Relaxed structures: amorphous SiO2/HfO2 with an oxide layer of 50% Ta and 50% Tm

Each slab has the added oxide between SiO2 below and HfO2 above. Learned potentials melted, quenched and relaxed it. DFT then relaxed only its middle, for up to 12 steps.

A slab (Hf24O112Si24Ta4Tm4), relaxed in r2SCAN:
168
Lattice="10.5 0 0 0 10.5 0 0 0 29" pbc="T T F"
O 7.008 1.477 5.074
O 7.602 4.289 5.107
O 7.91 9.407 5.16
O 3.692 1.853 5.275
O 8.846 6.849 5.333
O 3.615 4.779 5.375
O 2.352 7.379 5.45
O 5.194 10.15 5.478
O 0.074 8.82 5.683
Si 6.789 10.482 5.719
Si 7.038 2.917 5.844
O 2.514 9.981 5.777
Si 9.007 8.393 5.886
Si 3.836 0.393 6.028
Si 3.943 3.288 6.029
Si 7.943 5.652 5.98
Si 2.973 6.073 6.197
Si 1.629 8.667 6.171
O 6.534 6.389 6.292
O 5.534 3.272 6.385
O 1.665 5.462 6.949
O 8.116 2.613 7.01
O 4.109 6.675 7.203
O 2.869 3.189 7.259
O 8.678 5.124 7.344
O 6.96 10.434 7.339
O 8.649 8.45 7.484
O 3.984 0.674 7.634
O 0.127 3.354 7.562
Si 5.672 6.67 7.623
Si 1.584 4.051 7.727
O 1.655 8.47 7.797
Si 9.042 3.619 7.858
O 6.181 8.06 8.319
Si 7.398 9.168 8.26
O 5.913 5.393 8.591
Si 3.639 0.445 9.2
O 1.697 4.372 9.313
Si 2.141 8.278 9.319
O 8.96 3.687 9.47
O 3.317 9.368 9.526
O 2.318 1.338 9.639
O 2.611 6.798 9.713
O 7.668 9.426 9.822
O 4.85 0.846 10.146
O 8.852 1.27 10.091
Si 5.488 5.408 10.189
Si 2.538 5.298 10.347
O 0.871 8.604 10.279
O 4.056 4.678 10.353
Si 9.37 2.695 10.661
O 5.405 6.884 10.767
Si 8.264 0.028 10.899
O 6.593 4.562 11.05
Si 1.772 1.63 11.14
O 0.417 2.558 11.112
Si 0.511 9.365 11.633
O 9.449 9.758 11.64
Tm 6.394 8.373 11.684
O 1.413 0.188 11.797
O 1.93 5.225 11.828
O 7.033 0.218 11.876
O 8.539 3.102 11.992
Tm 5.026 1.074 12.176
O 2.832 2.312 12.165
O 8.06 7.164 12.275
Si 7.224 3.956 12.378
O 4.921 9.543 12.857
O 6.059 2.954 13.022
O 0.672 8.46 12.973
Tm 2.056 3.974 13.436
O 7.607 4.868 13.656
O 6.215 7.736 14.025
Ta 8.023 6.855 14.071
O 10.293 0.071 14.304
Si 10.472 8.968 14.342
O 4.544 1.537 14.392
O 4.055 4.121 14.438
Si 5.445 9.175 14.361
Si 5.256 2.99 14.491
O 0.462 2.945 14.639
O 8.96 8.432 14.593
O 9.718 5.95 14.826
O 6.674 10.074 14.92
O 4.228 9.321 15.393
O 2.03 5.312 15.509
Ta 10.481 1.455 15.597
O 0.867 8.386 15.582
O 8.569 1.762 15.721
O 6.189 3.333 15.737
Tm 8.355 4.121 15.762
O 1.669 0.494 16.026
O 7.381 6.183 15.953
Hf 3.807 0.643 16.163
Hf 0.465 6.407 16.288
Ta 3.637 4.635 16.404
O 4.742 6.161 16.362
Hf 7.569 0.03 16.614
O 3.528 2.705 16.651
O 5.65 0.85 17.071
O 9.707 10.37 17.185
O 10.027 4.926 17.263
Ta 6.286 6.936 17.366
O 0.127 2.201 17.505
O 7.476 8.526 17.486
Hf 1.174 9.482 17.453
O 7.71 3.781 17.741
O 10.16 7.707 17.781
O 3.13 10.345 17.901
O 2.295 4.854 18.033
Hf 6.087 2.598 18.141
O 4.894 4.351 18.072
O 2.121 7.843 18.145
O 5.029 8.046 18.165
O 7.703 1.108 18.384
Hf 0.537 3.744 18.547
O 7.178 6.29 18.92
Hf 9.528 0.88 19.083
O 1.014 0.156 19.184
Hf 8.817 7.77 19.173
Hf 3.567 7.98 19.419
Hf 2.885 0.902 19.608
Hf 3.523 4.242 19.551
Hf 8.056 4.465 19.592
O 1.944 2.839 19.656
O 4.378 2.355 19.751
O 9.625 2.92 19.855
O 6.706 3.169 19.948
O 9.298 9.555 19.949
O 9.545 6.036 20.002
O 4.109 6.132 20.058
O 4.065 9.779 20.146
O 3.065 0.919 21.685
O 8.315 0.902 21.685
O 3.065 4.413 21.679
O 8.315 4.403 21.679
O 3.064 7.921 21.682
O 8.315 7.906 21.683
O 0.344 0.912 21.881
O 5.594 0.91 21.878
O 0.344 4.41 21.881
O 5.594 4.41 21.875
O 0.342 7.915 21.882
O 5.594 7.913 21.877
Hf 4.479 2.661 22.164
Hf 9.73 2.659 22.166
Hf 4.482 6.162 22.16
Hf 9.732 6.159 22.166
Hf 4.478 9.662 22.167
Hf 9.728 9.662 22.169
Hf 1.815 0.915 23.272
Hf 7.064 0.905 23.269
Hf 1.819 4.413 23.267
Hf 7.067 4.405 23.265
Hf 1.817 7.916 23.269
Hf 7.065 7.906 23.268
O 3.112 2.668 23.64
O 8.359 2.654 23.637
O 8.364 6.15 23.638
O 3.115 6.165 23.633
O 3.11 9.666 23.642
O 8.359 9.651 23.643
O 0.669 2.664 23.697
O 5.918 2.658 23.692
O 0.674 6.164 23.692
O 5.921 6.159 23.689
O 0.667 9.667 23.698
O 5.917 9.658 23.695

A slab (Hf24O112Si24Ta4Tm4), relaxed in r2SCAN:
168
Lattice="10.5 0 0 0 10.5 0 0 0 30" pbc="T T F"
O 0.666 5.363 5.476
O 9.705 2.914 5.558
O 2.442 7.147 5.845
O 4.953 0.424 5.916
O 10.183 0.298 5.985
O 7.594 1.298 5.996
O 0.193 8.203 6.082
O 2.316 9.972 6.082
Si 9.18 1.547 6.334
Si 10.303 4.247 6.291
O 4.221 5.457 6.324
Si 0.956 6.766 6.299
O 5.508 2.968 6.451
O 4.506 8.368 6.544
Si 0.749 9.684 6.548
Si 6.073 1.426 6.598
O 6.653 5.391 6.589
Si 3.874 9.891 6.619
O 9.153 5.271 6.75
Si 3.725 6.947 6.781
Si 5.353 4.503 6.968
O 0.578 3.699 7.612
Si 7.882 5.614 7.594
O 9.308 1.839 7.933
O 0.909 6.389 7.898
O 6.154 0.969 8.164
O 7.91 7.113 8.245
O 0.769 9.697 8.181
O 3.804 10.355 8.183
O 3.369 6.848 8.378
O 5.13 4.514 8.589
Si 10.492 2.656 8.708
O 7.689 4.542 8.816
Si 4.909 0.551 9.133
O 1.204 1.643 9.086
Si 2.011 6.292 9.084
Si 0.909 0.081 9.537
O 2.375 4.692 9.524
O 4.113 2.034 9.585
Si 7.685 6.962 9.875
O 9.78 3.415 9.981
Si 5.791 4.692 10.092
O 6.239 6.278 10.223
Si 3.298 3.415 10.255
Si 8.485 4.358 10.256
O 1.687 7.231 10.35
O 5.382 10.225 10.408
O 10.079 0.129 10.493
O 8.847 5.948 10.478
O 2.006 9.898 10.541
O 7.828 8.363 10.634
O 7.031 3.829 10.85
O 4.508 4.274 10.978
Si 2.291 8.436 11.246
O 2.339 2.782 11.378
O 3.882 8.363 11.492
Si 4.882 9.616 11.841
Si 9.637 0.431 12.023
O 8.628 1.722 11.993
Si 7.694 8.548 12.243
O 8.753 4.417 12.528
O 6.216 9.081 12.605
O 4.107 0.185 12.735
O 1.514 8.341 12.677
O 8.828 9.649 12.654
Tm 2.567 1.521 12.944
O 0.373 0.799 13.041
Si 8.209 2.911 12.997
O 7.862 7.092 12.973
O 6.613 2.893 13.304
Si 8.813 5.849 13.416
O 10.301 6.42 13.363
Si 1.201 7.139 13.731
O 3.752 3.177 13.843
O 2.311 6.013 13.832
O 8.928 2.62 14.408
Ta 5.408 3.14 14.705
O 8.371 5.34 14.9
Tm 10.453 1.359 15.128
Tm 2.312 4.397 15.065
O 1.042 7.842 15.224
O 1.969 1.98 15.312
O 4.877 4.835 15.464
O 0.239 4.044 15.643
O 4.882 1.716 15.814
O 6.957 3.217 16.099
Ta 8.957 3.979 16.163
O 10.012 9.966 16.171
O 5.138 7.605 16.433
O 7.08 0.199 16.636
Ta 0.926 8.828 16.824
O 2.357 9.935 16.828
O 2.803 5.474 16.916
O 9.32 1.985 16.965
Tm 3.102 1.489 17.073
Ta 4.821 5.878 17.052
Hf 5.911 9.216 17.364
Hf 6.288 1.933 17.537
O 8.942 4.953 17.727
O 6.416 5.573 17.843
Hf 9.006 0.256 17.927
O 4.793 0.353 17.999
O 4.51 3.061 18.036
O 1.039 7.337 18.172
O 7.6 8.739 18.238
O 0.167 9.621 18.546
O 0.99 3.841 18.555
O 7.3 3.225 18.805
Hf 1.986 5.566 18.765
O 4.386 8.578 18.854
O 4.075 5.669 19.026
O 7.409 0.74 19.06
Hf 7.769 5.234 19.398
O 2.612 1.581 19.477
O 9.774 1.516 19.706
Hf 4.167 0.005 19.933
O 9.03 6.814 19.89
Hf 4.359 3.339 20.032
Hf 0.933 2.646 20.057
Hf 0.722 8.36 20.092
O 6.345 6.771 20.189
Hf 7.729 8.284 20.193
O 5.31 1.609 20.316
Hf 7.945 2.225 20.335
O 2.251 6.894 20.347
Hf 4.385 7.297 20.328
O 9.131 3.988 20.61
O 2.459 4.104 20.624
O 2.387 9.535 20.63
O 5.986 4.255 20.701
O 9.423 9.321 20.724
O 5.777 9.374 20.727
O 0.636 2.912 22.308
O 4.139 2.909 22.303
O 7.637 2.913 22.303
O 0.644 8.162 22.29
O 4.139 8.16 22.301
O 7.638 8.163 22.294
O 0.642 0.192 22.487
O 4.143 0.188 22.5
O 7.64 0.19 22.494
O 0.644 5.437 22.492
O 4.141 5.436 22.493
O 7.642 5.44 22.491
Hf 2.392 4.321 22.787
Hf 5.892 4.323 22.782
Hf 9.39 4.325 22.788
Hf 2.391 9.574 22.779
Hf 5.892 9.575 22.784
Hf 9.391 9.577 22.773
Hf 0.64 1.657 23.888
Hf 4.142 1.66 23.889
Hf 7.641 1.661 23.887
Hf 0.644 6.914 23.876
Hf 4.143 6.907 23.884
Hf 7.643 6.912 23.879
O 9.393 8.208 24.244
O 2.388 0.511 24.307
O 5.894 0.511 24.315
O 9.393 0.513 24.304
O 2.391 2.953 24.263
O 5.889 2.954 24.258
O 9.385 2.957 24.265
O 2.394 5.763 24.308
O 5.892 5.761 24.307
O 9.393 5.768 24.306
O 2.386 8.206 24.254
O 5.895 8.203 24.256

A slab (Hf24O112Si24Ta4Tm4), relaxed in r2SCAN:
168
Lattice="10.5 0 0 0 10.5 0 0 0 30" pbc="T T F"
O 9.567 7.525 5.399
O 6.724 8.22 5.377
O 1.742 6.793 5.855
O 4.538 7.1 5.898
Si 8.147 7.855 6.167
Si 5.357 8.448 6.316
Si 0.199 6.823 6.377
O 7.968 3.675 6.547
O 10.166 5.298 6.627
Si 3.17 6.574 6.627
O 4.016 9.436 6.658
O 6.979 1.038 6.84
O 5.403 3.307 6.827
O 3.407 5.007 6.878
O 8.493 9.266 6.949
O 7.877 6.436 7.011
Si 6.842 2.643 7.175
Si 8.683 5.002 7.233
O 6.141 8.973 7.673
Si 7.304 10.127 7.66
Si 4.506 4.257 7.794
O 0.11 7.643 7.779
O 3.148 7.397 8.031
Si 3.329 9.028 8.106
O 1.824 9.548 8.356
O 5.345 5.358 8.707
O 6.963 2.756 8.785
O 3.683 3.305 8.805
O 8.854 4.557 8.806
Si 0.592 8.653 8.943
O 7.638 0.006 9.187
O 9.391 1.949 9.433
O 4.172 9.455 9.422
O 10.077 9.801 9.426
Si 8.328 3.217 9.599
Si 9.028 0.432 9.877
Si 5.327 5.711 10.303
O 0.934 7.739 10.261
Si 3.802 3.1 10.42
O 6.586 8.486 10.471
Si 4.983 8.667 10.583
O 4.479 7.084 10.662
O 4.398 1.647 10.784
O 6.805 5.948 10.913
O 4.782 4.315 11.006
O 8.966 7.524 11.004
O 8.015 3.451 11.13
O 2.401 3.214 11.253
Si 7.404 7.408 11.385
O 8.804 0.41 11.476
Si 10.455 7.811 11.553
O 4.757 9.675 11.848
Si 4.806 0.796 12.115
O 0.189 9.287 12.179
O 2.738 5.438 12.561
O 6.157 1.364 12.738
Si 2.047 3.945 12.655
Si 9.722 10.463 12.721
O 0.236 6.76 12.77
Tm 7.043 3.228 12.902
O 7.148 7.612 12.936
O 0.482 3.794 13.031
O 0.124 1.205 13.248
O 3.655 1.03 13.277
Si 10.263 2.633 13.934
O 8.841 9.941 13.956
O 8.721 2.939 14.108
O 2.812 3.543 14.071
Ta 3.814 5.282 14.166
O 5.566 4.53 14.284
Si 0.345 6.93 14.371
O 4.329 7.089 14.389
Tm 6.283 8.282 14.663
O 0.716 8.482 14.749
Si 3.946 0.589 14.792
O 4.57 9.611 14.823
O 1.603 6.1 15.006
O 9.375 6.841 15.135
Tm 2.81 8.389 15.249
O 0.567 2.55 15.429
O 2.491 0.337 15.571
O 4.895 1.523 15.712
Hf 9.387 9.164 15.694
O 6.854 6.549 15.93
O 3.729 5.109 16.13
O 7.56 9.062 16.193
Hf 5.756 5.013 16.448
Tm 1.7 4.468 16.587
O 10.398 0.016 16.846
Ta 1.276 1.345 16.773
O 2.952 2.525 17.028
O 7.612 4.476 16.983
O 10.163 5.072 17.015
Ta 8.647 6.263 16.954
Si 4.477 1.989 17.21
O 2.96 8.39 17.243
O 9.893 7.926 17.424
O 5.558 3.119 17.605
O 0.766 2.663 18.03
O 7.626 7.331 18.336
O 4.465 0.864 18.391
O 5.574 5.477 18.524
O 1.714 0.254 18.617
O 1.631 5.173 18.736
O 5.425 9.103 18.724
Hf 10.44 9.328 18.819
O 8.472 10.406 18.766
O 8.689 5.292 18.946
Hf 3.339 9.232 18.903
O 8.708 2.756 18.96
Hf 7.026 3.898 18.961
Hf 10.348 4.108 19.118
Ta 7.163 8.971 19.234
O 1.417 8.24 19.577
O 3.691 7.546 19.988
O 9.198 8.341 20.083
O 6.605 2.343 20.216
Hf 8.574 1.254 20.301
Hf 5.155 6.275 20.319
Hf 1.913 6.386 20.281
Hf 4.873 1.327 20.387
Hf 1.614 1.443 20.4
O 3.326 2.471 20.413
Hf 8.502 6.578 20.449
O 0.111 2.714 20.62
O 10.396 0.102 20.665
O 6.711 7.675 20.675
O 6.912 5.045 20.791
O 10.44 5.518 20.769
O 3.395 10.368 20.796
O 6.957 10.362 20.791
O 3.491 5.21 20.879
O 1.656 1.077 22.478
O 5.167 1.078 22.475
O 8.661 1.084 22.475
O 1.664 6.326 22.47
O 5.159 6.329 22.472
O 8.66 6.332 22.47
O 1.661 3.797 22.666
O 5.16 3.799 22.662
O 8.661 3.804 22.67
O 1.659 9.049 22.667
O 5.16 9.051 22.672
O 8.659 9.054 22.666
Hf 3.411 4.915 22.953
Hf 6.91 4.918 22.952
Hf 10.412 4.916 22.953
Hf 3.409 10.163 22.958
Hf 6.91 10.169 22.96
Hf 10.409 10.169 22.959
Hf 1.66 2.33 24.061
Hf 5.161 2.332 24.057
Hf 8.66 2.331 24.061
Hf 1.659 7.577 24.056
Hf 5.159 7.578 24.059
Hf 8.659 7.582 24.054
O 3.412 1.035 24.427
O 6.914 1.037 24.435
O 10.407 1.036 24.436
O 3.41 6.282 24.428
O 6.909 6.286 24.427
O 10.412 6.285 24.424
O 3.411 3.477 24.483
O 6.908 3.48 24.482
O 10.411 3.479 24.484
O 3.407 8.725 24.486
O 6.91 8.727 24.485
O 10.408 8.726 24.483

A slab (Hf24O112Si24Ta4Tm4), relaxed in r2SCAN:
168
Lattice="10.5 0 0 0 10.5 0 0 0 29" pbc="T T F"
O 8.241 4.316 5.046
O 5.349 4.508 5.178
O 0.232 5.026 5.165
O 10.277 2.437 5.567
O 2.716 5.594 5.579
O 0.695 7.567 5.635
Si 9.689 3.949 5.751
O 0.072 10.287 5.814
Si 6.854 4.629 5.86
O 8.18 1.117 6.007
Si 1.188 6.043 5.982
O 2.595 9.152 5.994
Si 3.985 4.705 6.104
O 5.634 1.477 6.227
O 3.477 3.138 6.342
Si 0.996 9.025 6.302
Si 9.772 1.103 6.365
O 6.851 6.189 6.37
O 5.046 8.304 6.807
Si 7.044 1.832 6.922
Si 4.295 1.884 7.039
O 6.988 3.467 7.012
Si 3.743 9.258 7.143
Si 5.669 6.847 7.309
O 3.729 0.395 7.357
O 9.613 4.097 7.378
O 4.532 5.652 7.354
O 0.929 5.877 7.593
O 0.747 9.041 7.913
O 9.845 1.242 8.017
O 7.288 1.22 8.418
O 4.702 2.615 8.424
Si 10.188 5.199 8.417
O 3.22 8.6 8.536
O 8.946 6.193 8.701
O 6.398 7.083 8.735
O 8.41 9.136 8.723
Si 8.661 0.36 8.892
Si 7.968 7.529 9.137
Si 1.721 8.69 9.201
O 0.451 4.286 9.483
Si 4.498 2.529 10.043
O 1.215 7.285 9.956
O 1.636 9.793 10.342
O 9.248 0.597 10.443
O 4.52 0.95 10.453
O 3.066 3.015 10.722
O 6.928 0.178 10.819
O 5.578 3.504 10.755
O 7.735 7.599 10.773
O 5.19 8.793 10.838
Si 10.377 3.98 10.93
O 8.837 3.805 11.087
O 5.547 6.183 11.108
Si 5.409 10.359 11.212
Si 6.191 7.621 11.409
Si 0.994 6.807 11.499
O 0.643 2.652 11.582
O 0.285 5.362 11.726
Si 8.178 0.515 11.772
Si 5.626 4.734 11.834
Tm 0.368 10.038 11.948
Si 2.201 2.681 12.042
O 2.473 6.522 12.146
O 0.145 7.898 12.334
O 8.792 9.739 12.56
O 4.29 4.687 12.745
O 5.423 0.027 12.83
O 2.704 1.35 12.795
O 8.109 1.7 12.794
O 6.747 4.666 12.933
O 6.445 7.964 12.987
Tm 8.508 3.728 13.148
Si 2.901 5.326 13.11
O 2.099 3.857 13.236
Tm 8.668 7.812 13.578
O 0.957 10.383 13.929
O 9.06 5.732 14.108
Si 2.427 0.424 14.158
O 3.487 9.704 14.306
Ta 5.413 9.447 14.383
O 2.767 5.793 14.648
O 9.757 3.25 15.02
O 7.336 8.848 15.152
O 4.908 7.751 15.352
O 2.591 1.432 15.459
O 5.602 0.248 15.635
Tm 2.553 3.663 15.622
O 9.47 7.516 15.92
Hf 9.416 5.377 15.984
O 4.368 4.681 16.227
Ta 3.724 6.631 16.174
Ta 9.376 2.108 16.421
O 7.692 1.441 16.502
O 7.699 4.341 16.469
O 0.885 4.768 16.487
O 0.191 0.836 16.686
O 2.207 7.539 16.684
Ta 7.899 8.316 16.856
Hf 2.056 0.864 17.487
O 7.296 6.693 17.539
Hf 6.002 0.873 17.571
Hf 6.131 4.703 17.646
O 2.364 2.903 17.689
O 4.029 0.176 17.754
O 4.617 6.348 17.925
O 9.366 9.155 17.898
O 6.873 9.562 17.943
O 5.337 2.815 18.02
O 9.768 3.075 18.014
O 9.86 6.094 18.06
Hf 0.617 7.921 18.084
O 1.798 9.49 18.512
Hf 0.869 4.564 18.569
O 1.744 6.451 18.946
O 7.415 1.193 19.211
O 7.496 4.523 19.269
O 2.343 1.211 19.526
Hf 3.73 2.764 19.507
Hf 8.545 6.35 19.649
Hf 8.436 9.833 19.621
Hf 3.514 9.934 19.645
Hf 8.63 2.719 19.712
Hf 3.593 6.153 19.682
O 2.413 4.304 19.813
O 4.866 4.566 20.035
O 10.17 7.936 20.014
O 7.584 8.027 19.953
O 4.822 0.983 20.107
O 9.764 1.002 20.105
O 10.012 4.479 20.127
O 4.283 8.069 20.051
O 3.59 2.775 21.735
O 8.839 2.768 21.735
O 3.589 6.27 21.735
O 8.838 6.272 21.735
O 3.588 9.769 21.734
O 8.838 9.771 21.736
O 0.869 2.77 21.931
O 6.117 2.77 21.933
O 0.867 6.266 21.932
O 6.117 6.272 21.93
O 0.865 9.768 21.931
O 6.118 9.771 21.932
Hf 5.006 1.02 22.216
Hf 10.254 1.02 22.218
Hf 5.004 4.521 22.218
Hf 10.254 4.517 22.218
Hf 5.004 8.021 22.217
Hf 10.253 8.017 22.217
Hf 2.342 2.769 23.321
Hf 7.591 2.769 23.322
Hf 2.341 6.267 23.321
Hf 7.59 6.27 23.32
Hf 2.34 9.768 23.319
Hf 7.592 9.77 23.322
O 1.196 1.02 23.744
O 3.638 1.021 23.686
O 6.446 1.019 23.747
O 8.888 1.023 23.693
O 1.194 4.518 23.748
O 3.637 4.523 23.693
O 6.444 4.521 23.745
O 8.885 4.521 23.69
O 1.197 8.018 23.742
O 3.638 8.02 23.692
O 6.447 8.022 23.744
O 8.889 8.02 23.693

A slab (Hf24O112Si24Ta4Tm4), relaxed in r2SCAN:
168
Lattice="10.5 0 0 0 10.5 0 0 0 30" pbc="T T F"
O 6.974 1.133 5.458
O 4.211 0.313 5.638
O 9.504 0.503 5.648
O 8.792 3.213 5.647
O 1.548 0.157 5.682
Si 8.408 1.641 6.046
O 10.424 8.464 6.175
Si 5.689 0.572 6.308
O 9.564 5.928 6.296
Si 0.152 10.073 6.341
Si 2.854 0.858 6.354
O 3.076 2.492 6.429
Si 8.686 4.574 6.593
O 7.142 5.053 6.574
O 6.045 9.573 6.803
Si 9.586 7.378 7.073
O 4.683 4.481 7.191
O 8.088 7.968 7.172
O 5.433 1.809 7.345
Si 4.251 2.934 7.491
Si 5.97 5.375 7.638
O 8.391 1.663 7.681
O 5.741 6.997 7.717
Si 6.633 8.383 7.715
O 2.651 0.529 7.964
O 0.504 2.255 8.019
O 0.215 10.229 7.977
O 9.149 4.119 8.087
Si 9.465 2.589 8.483
Si 1.196 0.878 8.598
O 10.138 7.206 8.606
O 3.826 2.789 9.03
O 6.43 4.784 9.074
O 6.766 9.087 9.158
O 4.68 0.339 9.602
O 4.169 8.345 9.695
Si 3.548 1.456 9.972
Si 5.354 9.432 10.02
O 1.895 1.085 10.072
O 9.248 2.444 10.079
Si 0.324 7.06 10.057
O 1.956 6.898 10.195
O 4.448 5.865 10.393
Si 5.883 5.14 10.564
O 9.943 5.802 10.607
Si 3.525 7.18 10.634
O 10.417 8.37 10.928
O 7.114 6.054 11.132
O 3.926 1.839 11.492
O 5.646 3.867 11.543
Si 8.66 5.766 11.586
O 5.623 9.404 11.613
Si 9.291 2.796 11.665
O 8.597 4.214 12.091
O 0.309 2.755 12.171
O 3.77 7.644 12.179
Si 4.434 3.113 12.322
O 3.131 4.095 12.438
O 8.47 1.607 12.45
O 8.874 7.117 12.544
Si 9.965 8.624 12.468
O 0.034 10.33 12.49
Si 4.679 8.87 12.86
O 0.613 5.283 13.103
Si 9.188 0.41 13.243
O 8.521 9.371 13.172
Ta 1.525 3.706 13.332
O 3.655 9.931 13.485
O 0.466 8.254 13.675
O 4.806 2.685 13.834
O 5.8 8.437 13.999
Tm 1.683 10.155 14.145
O 1.904 1.928 14.268
O 6.783 5.907 14.335
Ta 7.725 7.496 14.281
O 9.743 0.793 14.715
O 6.499 0.792 14.755
Tm 0.849 6.454 14.852
O 9.164 6.408 15.038
O 2.6 7.943 14.975
Si 5.679 2.117 15.087
O 9.516 3.438 15.136
O 1.944 4.467 15.127
Hf 7.957 4.7 15.487
O 6.538 3.354 15.628
Si 9.658 1.996 15.843
O 7.623 8.391 15.873
Tm 5.939 9.637 15.888
Tm 2.537 2.765 16.137
O 4.554 1.702 16.289
O 1.347 9.809 16.553
O 0.589 1.951 16.683
Ta 2.67 8.364 16.734
O 8.48 1.607 16.855
O 1.259 6.891 17.057
O 4.055 9.639 17.056
O 4.057 6.822 17.189
O 7.91 5.332 17.31
Hf 0.597 0.477 18.178
O 6.318 10.367 18.189
Hf 4.519 1.113 18.338
O 3.186 2.887 18.29
O 9.41 9.91 18.36
Hf 7.942 1.06 18.715
O 6.21 2.342 18.708
O 6.164 7.732 18.677
O 2.562 0.453 18.772
Hf 7.741 6.359 18.938
O 9.608 7.198 18.91
O 2.643 8.067 18.861
O 9.838 1.929 18.994
Hf 1.05 6.534 19.007
Ta 4.425 6.716 18.982
O 0.636 4.617 19.349
O 5.69 5.296 19.305
O 2.972 5.566 19.648
Hf 2.623 3.601 20.055
O 8.136 4.775 20.073
Hf 6.215 9.178 20.139
O 4.567 10.406 20.14
Hf 9.757 3.435 20.236
Hf 6.302 3.603 20.222
Hf 9.572 8.904 20.155
O 0.744 10.12 20.151
Hf 2.687 9.48 20.279
O 7.918 10.223 20.353
O 4.45 7.853 20.645
O 7.921 2.369 20.667
O 4.418 2.755 20.665
O 0.897 7.657 20.714
O 7.822 7.702 20.692
O 1.062 2.542 20.775
O 2.681 3.698 22.336
O 6.193 3.696 22.338
O 9.689 3.698 22.339
O 2.685 8.945 22.331
O 6.193 8.945 22.332
O 9.688 8.946 22.331
O 2.684 1.169 22.53
O 6.189 1.168 22.528
O 9.686 1.169 22.533
O 2.687 6.418 22.531
O 6.186 6.416 22.527
O 9.685 6.417 22.531
Hf 0.935 2.285 22.822
Hf 4.436 2.282 22.815
Hf 7.938 2.286 22.82
Hf 0.935 7.532 22.813
Hf 4.437 7.532 22.816
Hf 7.936 7.534 22.813
Hf 2.685 4.946 23.922
Hf 6.186 4.948 23.921
Hf 9.685 4.947 23.924
Hf 2.685 10.193 23.917
Hf 6.188 10.197 23.917
Hf 9.686 10.194 23.919
O 0.935 0.84 24.348
O 4.437 0.842 24.34
O 7.936 0.843 24.347
O 0.938 3.65 24.298
O 4.433 3.651 24.286
O 7.941 3.652 24.297
O 0.934 6.094 24.345
O 4.437 6.094 24.348
O 7.932 6.095 24.345
O 0.938 8.897 24.287
O 4.437 8.9 24.286
O 7.939 8.9 24.289
